Relaxed crystal structures

NiRhBi6 (Pmc21), relaxed in r2SCAN+rVV10:
{"group": "Pmc2_1", "cell": {"a": 4.187, "b": 11.392, "c": 8.858}, "sites": [["Ni", "2a", 0, 0.2298, 0], ["Rh", "2b", 0.5, 0.2693, 0.1923], ["Bi", "2a", 0, 0.1352, 0.2986], ["Bi", "2a", 0, 0.1592, 0.7115], ["Bi", "2a", 0, 0.4297, 0.1925], ["Bi", "2b", 0.5, 0.0738, 0.0045], ["Bi", "2b", 0.5, 0.3421, 0.4894], ["Bi", "2b", 0.5, 0.3614, 0.9022]]}

NiBi6I (C2/m), relaxed in r2SCAN+rVV10:
{"group": "C2/m", "cell": {"a": 23.255, "b": 4.128, "c": 11.187, "beta": 88.86}, "sites": [["Ni", "4i", 0.281, 0.5, 0.0004], ["Bi", "4i", 0.3948, 0.5, 0.0081], ["Bi", "4i", 0.3078, 0, 0.1539], ["Bi", "4i", 0.3147, 0, 0.8519], ["I", "4i", 0.5019, 0.5, 0.2062], ["Bi", "4i", 0.2835, 0.5, 0.4299], ["Bi", "4i", 0.442, 0, 0.4371], ["Bi", "4i", 0.6147, 0.5, 0.4009]]}

NiBi6Br (C2/m), relaxed in r2SCAN+rVV10:
{"group": "C2/m", "cell": {"a": 22.95, "b": 4.106, "c": 10.856, "beta": 90.38}, "sites": [["Ni", "4i", 0.2819, 0.5, -0.0022], ["Bi", "4i", 0.3985, 0.5, 0.0014], ["Bi", "4i", 0.3136, 0, 0.1535], ["Bi", "4i", 0.3127, 0, 0.8452], ["Br", "4i", 0.499, 0.5, 0.206], ["Bi", "4i", 0.2841, 0.5, 0.4299], ["Bi", "4i", 0.4427, 0, 0.4293], ["Bi", "4i", 0.6098, 0.5, 0.3989]]}

NiBi6Cl (C2/m), relaxed in r2SCAN+rVV10:
{"group": "C2/m", "cell": {"a": 22.681, "b": 4.102, "c": 10.667, "beta": 90.62}, "sites": [["Ni", "4i", 0.2825, 0.5, -0.003], ["Bi", "4i", 0.4011, 0.5, 0.0013], ["Bi", "4i", 0.3154, 0, 0.1551], ["Bi", "4i", 0.3136, 0, 0.8429], ["Cl", "4i", 0.4979, 0.5, 0.208], ["Bi", "4i", 0.285, 0.5, 0.4304], ["Bi", "4i", 0.4435, 0, 0.4241], ["Bi", "4i", 0.6071, 0.5, 0.3977]]}

NiBi6Br (C2/m), no spin, relaxed in r2SCAN+rVV10:
{"group": "C2/m", "cell": {"a": 22.456, "b": 4.081, "c": 12.259, "beta": 62.51}, "sites": [["Ni", "4i", 0.285, 0.5, -0.0063], ["Bi", "4i", 0.4086, 0.5, -0.0263], ["Bi", "4i", 0.2848, 0, 0.1408], ["Bi", "4i", 0.3492, 0, -0.1653], ["Br", "4i", 0.4379, 0, 0.1716], ["Bi", "4i", 0.2959, 0.5, 0.4078], ["Bi", "4i", 0.478, 0, 0.3981], ["Bi", "4i", 0.6248, 0.5, 0.4507]]}

NiBi6Br (C2/m), no spin, relaxed in r2SCAN+rVV10:
{"group": "C2/m", "cell": {"a": 22.378, "b": 4.083, "c": 12.708, "beta": 120.66}, "sites": [["Ni", "4i", 0.2816, 0.5, -0.0056], ["Bi", "4i", 0.395, 0.5, -0.0286], ["Bi", "4i", 0.3612, 0, 0.1389], ["Bi", "4i", 0.2614, 0, -0.1637], ["Br", "4i", 0.537, 0, 0.1679], ["Bi", "4i", 0.5209, 0.5, 0.4031], ["Bi", "4i", 0.6986, 0, 0.4103], ["Bi", "4i", 0.8719, 0.5, 0.4423]]}

NiBi6Br (C2/m), no spin, relaxed in r2SCAN+rVV10:
{"group": "C2/m", "cell": {"a": 22.682, "b": 4.082, "c": 13.808, "beta": 52.66}, "sites": [["Ni", "4i", 0.2767, 0.5, 0.0138], ["Bi", "4i", 0.3781, 0.5, 0.0529], ["Bi", "4i", 0.2322, 0, 0.1769], ["Bi", "4i", 0.3721, 0, -0.1254], ["Br", "4i", 0.4588, 0.5, 0.1854], ["Bi", "4i", 0.1307, 0.5, 0.4578], ["Bi", "4i", 0.3062, 0, 0.4035], ["Bi", "4i", 0.4905, 0.5, 0.4]]}

NiBi6Br (Cm), relaxed in r2SCAN+rVV10:
{"group": "Cm", "cell": {"a": 22.759, "b": 4.099, "c": 14.991, "beta": 46.17}, "sites": [["Ni", "2a", 0.2839, 0.5, -0.003], ["Ni", "2a", 0.2134, 0, 0.0097], ["Bi", "2a", 0.4075, 0.5, -0.0175], ["Bi", "2a", 0.0915, 0, 0.017], ["Bi", "2a", 0.2543, 0, 0.1445], ["Bi", "2a", 0.2482, 0.5, -0.1433], ["Bi", "2a", 0.3809, 0, -0.1637], ["Bi", "2a", 0.114, 0.5, 0.1626], ["Br", "2a", 0.3896, 0.5, 0.2139], ["Br", "2a", 0.58, 0, -0.149], ["Bi", "2a", 0.0929, 0.5, 0.4206], ["Bi", "2a", 0.2358, 0, 0.4445], ["Bi", "2a", 0.4151, 0.5, 0.4125], ["Bi", "2a", -0.0411, 0, 0.5635], ["Bi", "2a", 0.1026, 0.5, 0.6146], ["Bi", "2a", 0.2844, 0, 0.5881]]}

NiBi6Br (Cm), relaxed in r2SCAN+rVV10:
{"group": "Cm", "cell": {"a": 22.653, "b": 4.097, "c": 11.976, "beta": 114.91}, "sites": [["Ni", "2a", 0.2825, 0.5, 0], ["Ni", "2a", 0.2206, 0, 0.0143], ["Bi", "2a", 0.3957, 0.5, -0.0211], ["Bi", "2a", 0.1047, 0, 0.026], ["Bi", "2a", 0.353, 0, 0.1449], ["Bi", "2a", 0.1502, 0.5, -0.1381], ["Bi", "2a", 0.2668, 0, -0.1621], ["Bi", "2a", 0.2272, 0.5, 0.1681], ["Br", "2a", 0.5253, 0.5, 0.2064], ["Br", "2a", 0.4785, 0, -0.1319], ["Bi", "2a", 0.3717, 0.5, 0.4574], ["Bi", "2a", 0.5201, 0, 0.4341], ["Bi", "2a", 0.6917, 0.5, 0.3991], ["Bi", "2a", 0.3322, 0, 0.5963], ["Bi", "2a", 0.5159, 0.5, 0.6186], ["Bi", "2a", 0.6668, 0, 0.5579]]}

NiBi6Br (Cm), no spin, relaxed in r2SCAN+rVV10:
{"group": "Cm", "cell": {"a": 22.719, "b": 4.11, "c": 12.968, "beta": 55.89}, "sites": [["Ni", "2a", 0.2797, 0.5, 0.009], ["Ni", "2a", 0.2203, 0, -0.0074], ["Bi", "2a", 0.3884, 0.5, 0.0361], ["Bi", "2a", 0.1111, 0, -0.0346], ["Bi", "2a", 0.2527, 0, 0.1695], ["Bi", "2a", 0.253, 0.5, -0.1715], ["Bi", "2a", 0.3651, 0, -0.1387], ["Bi", "2a", 0.1339, 0.5, 0.1364], ["Br", "2a", 0.4601, 0.5, 0.2006], ["Br", "2a", 0.532, 0, -0.1262], ["Bi", "2a", 0.1414, 0.5, 0.4555], ["Bi", "2a", 0.321, 0, 0.4038], ["Bi", "2a", 0.4991, 0.5, 0.4205], ["Bi", "2a", 0.0316, 0, 0.6192], ["Bi", "2a", 0.2145, 0.5, 0.5897], ["Bi", "2a", 0.3838, 0, 0.5573]]}

NiBi6Br (Cm), relaxed in r2SCAN+rVV10:
{"group": "Cm", "cell": {"a": 22.719, "b": 4.11, "c": 12.968, "beta": 55.89}, "sites": [["Ni", "2a", 0.2797, 0.5, 0.009], ["Ni", "2a", 0.2203, 0, -0.0074], ["Bi", "2a", 0.3885, 0.5, 0.036], ["Bi", "2a", 0.111, 0, -0.0345], ["Bi", "2a", 0.2527, 0, 0.1695], ["Bi", "2a", 0.2529, 0.5, -0.1715], ["Bi", "2a", 0.3651, 0, -0.1387], ["Bi", "2a", 0.1339, 0.5, 0.1365], ["Br", "2a", 0.4601, 0.5, 0.2006], ["Br", "2a", 0.532, 0, -0.1262], ["Bi", "2a", 0.1414, 0.5, 0.4555], ["Bi", "2a", 0.321, 0, 0.4039], ["Bi", "2a", 0.4991, 0.5, 0.4205], ["Bi", "2a", 0.0315, 0, 0.6192], ["Bi", "2a", 0.2145, 0.5, 0.5898], ["Bi", "2a", 0.3837, 0, 0.5573]]}

NiBi6Br (Cm), relaxed in r2SCAN:
{"group": "Cm", "cell": {"a": 22.791, "b": 4.149, "c": 13.273, "beta": 56.59}, "sites": [["Ni", "2a", 0.2797, 0.5, 0.0087], ["Ni", "2a", 0.2189, 0, -0.0037], ["Bi", "2a", 0.3912, 0.5, 0.0278], ["Bi", "2a", 0.1061, 0, -0.0211], ["Bi", "2a", 0.2569, 0, 0.1624], ["Bi", "2a", 0.2466, 0.5, -0.1605], ["Bi", "2a", 0.3619, 0, -0.1362], ["Bi", "2a", 0.1352, 0.5, 0.1377], ["Br", "2a", 0.4548, 0.5, 0.2044], ["Br", "2a", 0.531, 0, -0.1214], ["Bi", "2a", 0.1411, 0.5, 0.4559], ["Bi", "2a", 0.3178, 0, 0.4119], ["Bi", "2a", 0.4946, 0.5, 0.4233], ["Bi", "2a", 0.0328, 0, 0.6108], ["Bi", "2a", 0.2136, 0.5, 0.5893], ["Bi", "2a", 0.382, 0, 0.56]]}

NiBi6Br (Cm), relaxed in r2SCAN+rVV10:
{"group": "Cm", "cell": {"a": 22.752, "b": 4.119, "c": 10.778, "beta": 91.66}, "sites": [["Ni", "2a", 0.2826, 0.5, 0.005], ["Ni", "2a", 0.2182, 0, 0.0043], ["Bi", "2a", 0.4011, 0.5, 0.018], ["Bi", "2a", 0.0996, 0, -0.0072], ["Bi", "2a", 0.3161, 0, 0.1626], ["Bi", "2a", 0.1879, 0.5, -0.1542], ["Bi", "2a", 0.3133, 0, -0.1455], ["Bi", "2a", 0.1843, 0.5, 0.1524], ["Br", "2a", 0.5074, 0.5, 0.2196], ["Br", "2a", 0.495, 0, -0.1292], ["Bi", "2a", 0.2991, 0.5, 0.4452], ["Bi", "2a", 0.4501, 0, 0.4422], ["Bi", "2a", 0.6189, 0.5, 0.408], ["Bi", "2a", 0.2288, 0, 0.5789], ["Bi", "2a", 0.4047, 0.5, 0.6233], ["Bi", "2a", 0.5679, 0, 0.5788]]}

NiBi6Br (Cm), relaxed in r2SCAN+rVV10:
{"group": "Cm", "cell": {"a": 22.923, "b": 4.131, "c": 13.314, "beta": 126.99}, "sites": [["Ni", "2a", 0.2858, 0.5, 0.009], ["Ni", "2a", 0.2184, 0, -0.0003], ["Bi", "2a", 0.4107, 0.5, 0.0322], ["Bi", "2a", 0.0928, 0, -0.028], ["Bi", "2a", 0.3686, 0, 0.1712], ["Bi", "2a", 0.1383, 0.5, -0.1669], ["Bi", "2a", 0.2699, 0, -0.14], ["Bi", "2a", 0.2294, 0.5, 0.1439], ["Br", "2a", 0.5909, 0.5, 0.2089], ["Br", "2a", 0.443, 0, -0.1247], ["Bi", "2a", 0.4299, 0.5, 0.4444], ["Bi", "2a", 0.5916, 0, 0.4045], ["Bi", "2a", 0.7694, 0.5, 0.4344], ["Bi", "2a", 0.4354, 0, 0.6154], ["Bi", "2a", 0.5927, 0.5, 0.5718], ["Bi", "2a", 0.7576, 0, 0.5854]]}
